Relaxed surfaces of YIn3Ni4O14 (R-3m)

Miller indices refer to the conventional cell with roughly a = 6.8 Å, c = 16.7 Å. A slab's termination, or an adsorbate's site, needn't be the most stable one. Unless it was free, the lattice is the bulk crystal's, which may come from another functional.

A (0001) slab (12 In, 16 Ni, 56 O and 4 Y atoms), relaxed in r2SCAN+U with the first 38 atoms held:
88
Lattice="6.8146 0 0 0 11.8032 0 0 0 26.4799" pbc="T T F"
Y 0 0 11.398
Ni 3.407 0 11.398
Ni 1.704 2.951 11.398
Ni 5.111 2.951 11.398
Ni 0 5.902 11.398
Y 3.407 5.902 11.398
Ni 1.704 8.852 11.398
Ni 5.111 8.852 11.398
O 0 2.331 11.866
O 1.388 4.736 11.866
O 5.426 4.736 11.866
O 3.407 8.233 11.866
O 2.019 10.637 11.866
O 4.795 10.637 11.866
O 3.407 0.361 13.24
O 2.017 2.77 13.24
O 4.798 2.77 13.24
O 0 6.263 13.24
O 1.391 8.672 13.24
O 5.424 8.672 13.24
O 0 0 13.58
O 3.407 5.902 13.58
In 0 1.967 14.193
Ni 3.407 1.967 14.193
In 1.704 4.918 14.193
In 5.111 4.918 14.193
Ni 0 7.869 14.193
In 3.407 7.869 14.193
In 1.704 10.82 14.193
In 5.111 10.82 14.193
O 0 3.934 14.807
O 3.407 9.836 14.807
O 2.017 1.164 15.147
O 4.798 1.164 15.147
O 3.407 3.573 15.147
O 1.391 7.066 15.147
O 5.424 7.066 15.147
O 0 9.475 15.147
O 3.408 1.962 7.728
O 3.494 8.154 7.736
O 4.91 10.637 7.688
O 6.788 2.167 7.84
O 0.029 7.84 7.802
In 5.101 0.876 8.489
Ni 3.512 9.826 8.637
In 1.732 1.163 8.709
In 5.143 7.016 8.704
In 1.793 7.186 8.681
In 6.637 9.728 8.684
In 3.44 3.718 8.814
Ni 6.771 3.717 8.8
O 3.405 5.758 8.985
O 0.165 11.688 9.159
O 6.76 5.472 9.426
O 5.258 3.147 9.541
O 1.56 3.23 9.529
O 1.962 9.195 9.492
O 3.334 11.485 9.458
O 4.814 9.006 9.632
O 4.804 1.153 10.907
O 1.405 7.068 10.881
O 5.415 7.051 10.933
O 2.017 1.183 10.95
O 6.807 9.458 10.958
O 3.41 3.589 11.058
O 0 1.642 16.426
O 2.019 5.067 16.497
O 3.426 7.527 16.486
O 1.396 10.977 16.55
O 5.401 10.965 16.49
O 4.829 5.073 16.559
Ni 3.419 3.844 16.909
Ni 5.173 6.905 16.91
Ni 0.003 9.764 16.907
Ni 1.683 0.991 16.983
Ni 5.138 0.971 16.962
Ni 1.724 6.881 16.982
Y 0.022 3.937 17.135
Y 3.397 9.854 17.139
O 2.035 2.777 17.42
O 4.807 2.756 17.441
O 6.799 6.255 17.42
O 1.385 8.69 17.424
O 5.447 8.65 17.392
O 3.418 0.326 17.496
O 6.347 0.323 18.548
O 2.325 6.581 18.594
O 0.689 0.894 18.671

A (11-20) slab (12 In, 16 Ni, 56 O and 4 Y atoms), relaxed in r2SCAN+U:
88
Lattice="6.8357 0 0 0.0422 9.6522 0 0 0 28.9292" pbc="T T F"
O 3.648 3.607 7.837
O 6.843 3.638 7.79
In 1.826 2.871 7.87
O 2.219 5.646 7.855
Ni 5.243 2.999 8.09
O 1.068 6.088 8.241
O 1.795 1.248 9.117
O 5.171 5.545 9.107
O 5.078 8.464 9.218
O 5.121 1.647 9.263
Ni 0.108 4.829 9.338
Ni 3.398 4.836 9.321
O 1.798 8.212 9.431
Y 6.877 9.546 9.568
O 1.75 4.065 9.679
In 3.434 9.566 9.667
O 3.805 3.591 10.741
O 6.504 3.584 10.742
O 0.316 6.056 10.702
O 3.163 6.076 10.664
In 5.149 7.035 10.737
In 1.701 2.327 11.114
Ni 5.143 2.393 11.058
Ni 1.745 7.281 11.067
O 3.704 1.204 11.4
O 6.566 1.192 11.385
O 0.302 8.384 11.458
O 3.188 8.368 11.507
Y 3.44 4.827 12.714
In 6.85 4.829 12.726
O 5.217 6.113 12.65
O 1.711 6.436 12.743
O 1.712 0.737 12.788
O 5.159 3.165 12.763
O 1.652 3.549 12.778
O 5.166 8.934 12.828
Ni 3.457 9.65 12.828
Ni 0.044 9.651 12.814
O 3.71 1.22 14.191
O 6.563 1.229 14.184
O 0.34 8.444 14.184
O 3.134 8.459 14.194
In 5.159 7.285 14.371
Ni 5.135 2.403 14.475
Ni 1.738 7.229 14.454
In 1.72 2.459 14.558
O 3.737 3.618 14.745
O 6.531 3.633 14.736
O 0.314 6.046 14.739
O 3.166 6.055 14.746
O 1.727 4.108 16.101
Ni 3.44 4.824 16.115
Ni 6.853 4.824 16.102
O 5.15 5.563 16.142
Y 0.001 0.001 16.216
In 3.411 0.003 16.203
O 5.108 1.609 16.186
O 1.762 7.991 16.166
O 5.091 8.375 16.151
O 1.778 1.287 16.279
O 6.584 3.542 17.422
O 3.699 3.558 17.471
O 0.308 6.031 17.529
O 3.169 6.018 17.544
In 5.14 7.153 17.815
Ni 5.142 2.455 17.863
Ni 1.746 7.22 17.871
O 3.712 1.23 18.227
In 1.71 2.209 18.192
O 0.408 8.417 18.189
O 3.107 8.41 18.188
O 6.56 1.25 18.265
In 6.831 4.74 19.263
O 5.189 8.891 19.25
Y 3.438 4.72 19.361
O 5.195 3.386 19.498
Ni 3.505 0.003 19.591
Ni 6.794 0.01 19.608
O 1.639 3.638 19.712
O 1.724 6.473 19.666
O 1.732 0.719 19.822
O 5.234 6.074 19.812
O 4.465 1.262 20.689
Ni 1.847 7.825 20.839
O 5.615 0.82 21.074
In 5.265 7.697 21.059
O 0.251 8.433 21.092
O 3.447 8.464 21.139

A (0001) slab (6 In, 8 Ni, 28 O and 2 Y atoms), relaxed in r2SCAN+U with the first 19 atoms held:
44
Lattice="6.8146 0 0 -3.4073 5.9016 0 0 0 25.1062" pbc="T T F"
O 2.019 1.166 10.93
O 4.795 1.166 10.93
O 3.407 3.57 10.93
Y 0 0 11.398
Ni 3.407 0 11.398
Ni -1.704 2.951 11.398
Ni 1.704 2.951 11.398
O 0 2.331 11.866
O -1.388 4.736 11.866
O 1.388 4.736 11.866
O 3.407 0.361 13.24
O 2.017 2.77 13.24
O 4.798 2.77 13.24
O 0 0 13.58
In 0 1.967 14.193
Ni 3.407 1.967 14.193
In -1.704 4.918 14.193
In 1.704 4.918 14.193
O 0 3.934 14.807
O 3.407 1.967 7.816
O 0 2.266 7.75
O -1.445 4.768 7.75
O 1.445 4.768 7.75
In 1.728 0.998 8.531
In 5.086 0.998 8.531
In 3.407 3.906 8.531
Ni 0 3.934 8.673
O 0 0 9.217
O -1.401 3.125 9.594
O 1.401 3.125 9.594
O 0 5.553 9.594
O 1.994 1.151 15.1
O 4.82 1.151 15.1
O 3.407 3.599 15.1
O 0 1.632 16.609
O -1.994 5.086 16.609
O 1.994 5.086 16.609
Ni 1.758 1.015 16.899
Ni 5.056 1.015 16.899
Ni 3.407 3.871 16.899
Y 0 3.934 17.065
O 3.407 0.392 17.405
O 2.043 2.755 17.405
O 4.772 2.755 17.405

A (10-11) slab (6 In, 8 Ni, 28 O and 2 Y atoms), relaxed in r2SCAN+U with the first 18 atoms held:
44
Lattice="6.8146 0 0 -3.4073 5.926 0 0 0 25.0435" pbc="T T F"
O 1.391 1.19 10.945
O 5.424 1.19 10.945
O 0 3.634 10.957
Ni 0 0.024 11.386
In 3.407 0.024 11.386
Ni -1.704 2.987 11.386
Ni 1.704 2.987 11.386
O 3.407 2.34 11.814
O -2.017 4.784 11.827
O 2.017 4.784 11.827
O 0 0.39 13.217
O -1.388 2.836 13.225
O 1.388 2.836 13.225
O 0 5.876 13.445
Ni 0 2.008 14.169
Y 3.407 2.008 14.169
In -1.704 4.971 14.169
In 1.704 4.971 14.169
O 3.407 2.298 7.749
O 0 1.882 7.786
O -1.979 4.841 7.75
O 1.979 4.841 7.75
Y 0 3.917 8.48
In 1.676 1 8.572
In 5.138 1 8.572
Ni 3.407 3.981 8.666
O 3.407 0.077 9.331
O 2.006 3.145 9.582
O 4.809 3.145 9.582
O 3.407 5.589 9.601
O 3.407 4.074 14.95
O 1.404 1.15 15.097
O 5.41 1.15 15.097
O 0 3.663 15.109
O 3.407 1.704 16.652
O -1.418 5.149 16.696
O 1.418 5.149 16.696
Ni 1.652 1.066 16.91
Ni 5.162 1.066 16.91
Ni 0 3.936 16.917
In 3.407 4.042 17.046
O 0 0.444 17.427
O -1.376 2.817 17.397
O 1.376 2.817 17.397

A (10-14) slab (9 In, 12 Ni, 42 O and 3 Y atoms), relaxed in r2SCAN+U with the first 30 atoms held:
66
Lattice="6.8146 0 0 0 9.6522 0 0 0 25.535" pbc="T T F"
O 2.017 8.46 11.049
O 4.798 8.46 11.049
O 1.388 6.062 11.068
O 5.426 6.062 11.068
In 0 0.015 11.361
Ni 3.407 0.015 11.361
Ni 0 4.841 11.361
Y 3.407 4.841 11.361
O 2.017 1.222 11.674
O 4.798 1.222 11.674
O 1.388 3.62 11.655
O 5.426 3.62 11.655
O 0 1.66 13.048
O 0 8.419 13.001
Ni 1.704 2.435 13.07
Ni 5.111 2.435 13.07
O 3.407 3.211 13.093
O 0 5.613 13.072
O 3.407 6.104 13.14
In 1.704 7.262 13.07
In 5.111 7.262 13.07
O 3.407 8.91 13.069
O 2.019 1.251 14.486
O 4.795 1.251 14.486
O 1.391 3.649 14.467
O 5.424 3.649 14.467
Y 0 0.03 14.779
Ni 3.407 0.03 14.779
Ni 0 4.856 14.779
In 3.407 4.856 14.779
O 1.942 1.339 7.754
O 4.872 1.339 7.754
Y 0 9.623 7.936
Ni 3.407 0.179 8.141
In 3.407 5.29 8.064
O 1.575 6.043 8.086
O 5.24 6.043 8.086
Ni 0 5.359 8.342
O 2.057 8.579 8.282
O 4.757 8.579 8.282
O 3.407 3.685 9.372
O 0 4.02 9.526
Ni 1.739 7.331 9.635
Ni 5.076 7.331 9.635
O 0 8.042 9.559
O 0 1.217 9.705
In 1.721 2.394 9.691
In 5.094 2.394 9.691
O 3.407 0.892 9.752
O 3.407 6.607 9.791
O 1.361 6.07 15.041
O 5.454 6.07 15.041
O 2.007 8.481 15.028
O 4.808 8.481 15.028
In 1.696 2.497 16.346
In 5.118 2.497 16.346
O 3.407 6.448 16.277
O 3.407 0.86 16.447
Ni 1.797 7.274 16.355
Ni 5.017 7.274 16.355
O 3.407 3.652 16.537
O 0 4.114 16.481
O 0 1.346 16.59
O 0 7.931 16.58
O 2.76 8.228 17.738
O 4.054 8.228 17.738
